Relaxed structures: Ta5Nb2Ni6

Films of Ta5Nb2Ni6 with (10-11) faces were cut to different thicknesses. Each has the bulk's composition, and bare surfaces. Indices refer to the conventional cell of the ordered crystal (R-3m). The in-plane lattice was held at the bulk's, and all atoms relaxed.

Ta5Nb2Ni6 (R-3m), relaxed in PBEsol:
{"group": "R-3m", "cell": {"a": 4.866, "c": 26.703}, "sites": [["Nb", "6c", 0, 0, 0.3459], ["Ni", "18h", 0.0052, 0.5026, 0.412], ["Ta", "3a", 0, 0, 0], ["Ta", "6c", 0, 0, 0.1646], ["Ta", "6c", 0, 0, 0.4508]]}

The (10-11) surface of Ta5Nb2Ni6 (R-3m), 4.2 Å film, relaxed in r2SCAN:
13
Lattice="9.3771 -0.0023 0 -1.2752 4.7235 0 0 0 16.7529" pbc="T T F"
Ni 1.93 3.055 6.702
Ta 3.411 0.921 6.822
Nb 0.768 0.207 7.057
Ni 7.581 0.736 7.94
Ni 6.921 3.18 7.94
Ta 4.105 3.642 7.908
Ta -0.001 2.534 8.376
Ta 5.271 1.423 8.845
Ni 2.454 1.885 8.813
Ni 1.794 4.33 8.813
Nb 0.506 0.137 9.696
Ta 5.965 4.144 9.931
Ni 7.446 2.01 10.051

The (10-11) surface of Ta5Nb2Ni6 (R-3m), 4.2 Å film, relaxed in PBEsol:
13
Lattice="9.3334 -0.0006 0 -1.2684 4.6983 0 0 0 16.7529" pbc="T T F"
Ni 1.913 3.037 6.708
Ta 3.399 0.918 6.83
Nb 0.771 0.208 7.067
Ni 7.541 0.737 7.933
Ni 6.888 3.158 7.933
Ta 4.099 3.627 7.896
Ta 0 2.52 8.376
Ni 2.446 1.882 8.819
Ni 1.792 4.303 8.819
Ta 5.234 1.413 8.857
Nb 0.497 0.134 9.685
Ta 5.934 4.122 9.923
Ni 7.42 2.003 10.045

The (10-11) surface of Ta5Nb2Ni6 (R-3m), 8.3 Å film, relaxed in r2SCAN:
26
Lattice="9.3771 -0.0023 0 -1.2752 4.7235 0 0 0 20.9158" pbc="T T F"
Ni 2.004 3.075 6.67
Ta 3.505 0.946 6.752
Nb 0.885 0.239 6.982
Ta 4.248 3.681 7.769
Ni 7.555 0.718 8.049
Ni 6.89 3.181 8.049
Ta 0.001 2.534 8.216
Ni 2.405 1.901 8.778
Ni 1.759 4.291 8.778
Ta 5.195 1.403 9.051
Nb 0.508 0.137 9.754
Ni 7.661 2.068 10.094
Ta 5.943 4.138 10.25
Ta 3.433 3.461 10.666
Ni 2.99 0.807 10.822
Nb 0.765 2.74 11.162
Ta 5.455 1.473 11.865
Ni 8.246 0.975 12.138
Ni 7.616 3.308 12.138
Ta 1.272 0.343 12.7
Ni 3.095 2.157 12.867
Ni 2.485 4.417 12.867
Ta 5.127 3.918 13.147
Nb 0.389 2.639 13.934
Ta 7.145 1.929 14.164
Ni 7.371 4.524 14.246

The (10-11) surface of Ta5Nb2Ni6 (R-3m), 8.3 Å film, relaxed in PBEsol:
26
Lattice="9.3334 -0.0006 0 -1.2684 4.6983 0 0 0 20.9158" pbc="T T F"
Ni 1.984 3.056 6.688
Ta 3.504 0.946 6.767
Nb 0.906 0.245 7.012
Ta 4.228 3.662 7.787
Ni 7.514 0.719 8.043
Ni 6.855 3.16 8.043
Ta -0.003 2.52 8.231
Ni 2.397 1.894 8.789
Ni 1.756 4.268 8.789
Ta 5.169 1.395 9.064
Nb 0.504 0.136 9.762
Ni 7.622 2.058 10.087
Ta 5.916 4.117 10.24
Ta 3.417 3.443 10.676
Ni 2.98 0.804 10.829
Nb 0.764 2.727 11.154
Ta 5.432 1.467 11.851
Ni 8.204 0.968 12.127
Ni 7.577 3.293 12.127
Ta 1.271 0.343 12.685
Ni 3.088 2.143 12.873
Ni 2.478 4.4 12.873
Ta 5.105 3.899 13.129
Nb 0.362 2.618 13.904
Ta 7.097 1.916 14.148
Ni 7.349 4.504 14.228

The (10-11) surface of Ta5Nb2Ni6 (R-3m), 12.5 Å film, relaxed in r2SCAN:
39
Lattice="9.3771 -0.0023 0 -1.2752 4.7235 0 0 0 25.0787" pbc="T T F"
Ta 3.545 0.957 6.748
Ni 2.027 3.081 6.651
Nb 0.903 0.244 6.954
Ta 4.265 3.685 7.781
Ni 7.56 0.72 8.048
Ni 6.895 3.182 8.048
Ta 0.016 2.538 8.169
Ni 2.422 1.909 8.764
Ni 1.779 4.293 8.764
Ta 5.205 1.405 9.05
Nb 0.503 0.136 9.7
Ni 7.64 2.063 10.098
Ta 5.938 4.137 10.267
Ta 3.415 3.456 10.695
Ni 3.049 0.823 10.804
Nb 0.708 2.725 11.053
Ta 5.492 1.483 11.846
Ni 8.225 0.976 12.153
Ni 7.598 3.296 12.153
Ta 1.274 0.344 12.539
Ni 3.052 2.113 12.925
Ni 2.425 4.433 12.925
Ta 5.158 3.926 13.232
Nb 0.565 2.686 14.026
Ni 7.6 4.586 14.274
Ta 7.234 1.953 14.384
Ta 4.712 1.272 14.812
Ni 3.01 3.347 14.981
Nb 2.045 0.552 15.379
Ta 5.444 4.004 16.029
Ni 8.871 1.116 16.315
Ni 8.227 3.501 16.315
Ta 1.257 2.873 16.909
Ni 3.754 2.227 17.031
Ni 3.09 4.689 17.031
Ta 6.385 1.724 17.298
Nb 1.645 0.444 18.125
Ta 7.105 4.452 18.331
Ni 8.623 2.328 18.428

The (10-11) surface of Ta5Nb2Ni6 (R-3m), 12.5 Å film, relaxed in PBEsol:
39
Lattice="9.3334 -0.0006 0 -1.2684 4.6983 0 0 0 25.0787" pbc="T T F"
Ni 2.001 3.061 6.678
Ta 3.533 0.954 6.772
Nb 0.92 0.248 6.995
Ta 4.242 3.665 7.805
Ni 7.517 0.719 8.056
Ni 6.857 3.161 8.056
Ta 0.008 2.522 8.201
Ni 2.41 1.901 8.786
Ni 1.771 4.268 8.786
Ta 5.177 1.398 9.073
Nb 0.492 0.133 9.723
Ni 7.603 2.053 10.104
Ta 5.908 4.115 10.272
Ta 3.4 3.438 10.705
Ni 3.041 0.821 10.82
Nb 0.714 2.713 11.066
Ta 5.466 1.476 11.85
Ni 8.182 0.969 12.151
Ni 7.558 3.28 12.151
Ta 1.268 0.342 12.539
Ni 3.043 2.102 12.927
Ni 2.419 4.413 12.927
Ta 5.135 3.907 13.229
Nb 0.554 2.67 14.013
Ni 7.561 4.562 14.259
Ta 7.201 1.944 14.374
Ta 4.693 1.267 14.807
Ni 2.998 3.33 14.975
Nb 2.044 0.552 15.356
Ta 5.424 3.985 16.006
Ni 8.831 1.114 16.293
Ni 8.191 3.482 16.293
Ta 1.26 2.861 16.878
Ni 3.744 2.221 17.022
Ni 3.085 4.663 17.022
Ta 6.36 1.717 17.274
Nb 1.616 0.436 18.084
Ta 7.068 4.429 18.306
Ni 8.6 2.322 18.401
